Relaxed crystal structures

Li2ZnO2 (Cc), relaxed in r2SCAN:
{"group": "Cc", "cell": {"a": 7.171, "b": 7.335, "c": 5.136, "beta": 136.35}, "sites": [["Zn", "4a", 0, 0.8903, 0], ["Li", "4a", -0.0051, 0.4193, 0.2673], ["Li", "4a", 0.8451, 0.2478, 0.7507], ["O", "4a", 0.1155, 0.1288, 0.2517], ["O", "4a", 0.1213, 0.6429, 0.2522]]}

Li2Zn2O3 (C2), relaxed in r2SCAN:
{"group": "C2", "cell": {"a": 8.93, "b": 5.102, "c": 3.06, "beta": 87.6}, "sites": [["Zn", "4c", 0.2132, 0.88, 0.8646], ["Li", "2b", 0, 0.2281, 0.5], ["Li", "2b", 0, 0.7072, 0.5], ["O", "2a", 0, -0.026, 0], ["O", "4c", 0.3293, 0.0076, 0.3484]]}

Li4PbO4 (C2), relaxed in r2SCAN:
{"group": "C2", "cell": {"a": 9.744, "b": 4.942, "c": 5.054, "beta": 125.14}, "sites": [["Pb", "2a", 0, 0, 0], ["Li", "4c", 0.2442, 0.9937, 0.7812], ["Li", "4c", 0.8822, 0.4252, 0.5004], ["O", "4c", 0.112, 0.2613, 0.8514], ["O", "4c", 0.1703, 0.7607, 0.3924]]}

Li5InO4 (C2), relaxed in r2SCAN:
{"group": "C2", "cell": {"a": 7.05, "b": 6.783, "c": 5.35, "beta": 130.17}, "sites": [["Li", "2a", 0, 0, 0], ["Li", "4c", 0.0908, 0.5884, 0.274], ["Li", "4c", 0.1768, 0.8371, 0.7885], ["In", "2b", 0, 0.24, 0.5], ["O", "4c", 0.2119, 0.8591, 0.4624], ["O", "4c", 0.2453, 0.1006, 0.9589]]}

Li2ZnO2 (I212121), relaxed in r2SCAN:
{"group": "I2_12_12_1", "cell": {"a": 4.805, "b": 4.657, "c": 8.727}, "sites": [["Zn", "4c", 0, 0.25, 0.3505], ["Li", "4c", 0, 0.25, 0.634], ["Li", "4c", 0, 0.25, 0.9126], ["O", "4a", 0.7256, 0, 0.25], ["O", "4b", 0.25, -0.0406, 0]]}

NaLi3Zn2O4 (C2), relaxed in r2SCAN:
{"group": "C2", "cell": {"a": 6.592, "b": 8.772, "c": 4.934, "beta": 131.72}, "sites": [["Zn", "2a", 0, 0.238, 0], ["Li", "2a", 0, 0.5251, 0], ["Na", "2a", 0, 0.8239, 0], ["Zn", "2b", 0, 0.9847, 0.5], ["Li", "2b", 0, 0.2652, 0.5], ["Li", "2b", 0, 0.5403, 0.5], ["O", "4c", 0.2192, 0.1282, 0.9351], ["O", "4c", 0.191, 0.3919, 0.4147]]}

Li2BeO2 (C2/c), relaxed in r2SCAN:
{"group": "C2/c", "cell": {"a": 8.584, "b": 4.586, "c": 4.422, "beta": 118.02}, "sites": [["Be", "4e", 0, 0.0201, 0.25], ["Li", "8f", 0.1526, 0.6033, 0.2388], ["O", "8f", 0.1036, 0.2056, 0.0871]]}

Li2BeO2 (Iba2), relaxed in r2SCAN:
{"group": "Iba2", "cell": {"a": 4.615, "b": 7.552, "c": 4.394}, "sites": [["Be", "4a", 0, 0, 0.258], ["Li", "8c", 0.5979, 0.1588, 0.1186], ["O", "8c", 0.2029, 0.1058, 0.0021]]}

Li2BeO2 (Iba2), relaxed in HSE06:
{"group": "Iba2", "cell": {"a": 4.603, "b": 7.551, "c": 4.387}, "sites": [["Be", "4a", 0, 0, 0.258], ["Li", "8c", 0.5975, 0.1592, 0.1196], ["O", "8c", 0.2025, 0.1058, 0.0022]]}

Li4ZnBeO4 (C2), relaxed in r2SCAN:
{"group": "C2", "cell": {"a": 8.876, "b": 4.858, "c": 4.813, "beta": 119.26}, "sites": [["Be", "2a", 0, 0.25, 0], ["Zn", "2a", 0, 0.7435, 0], ["Li", "4c", 0.1454, 0.1459, 0.7224], ["Li", "4c", 0.2056, 0.6837, 0.6812], ["O", "4c", 0.0934, 0.0384, 0.3142], ["O", "4c", 0.1438, 0.4491, 0.9685]]}

Li2BeO2 (Fdd2), relaxed in r2SCAN:
{"group": "Fdd2", "cell": {"a": 6.162, "b": 6.488, "c": 7.308}, "sites": [["Li", "16b", 0.0597, 0.1704, 0.993], ["Be", "8a", 0, 0, 0.3795], ["O", "16b", 0.9727, 0.2132, 0.2501]]}
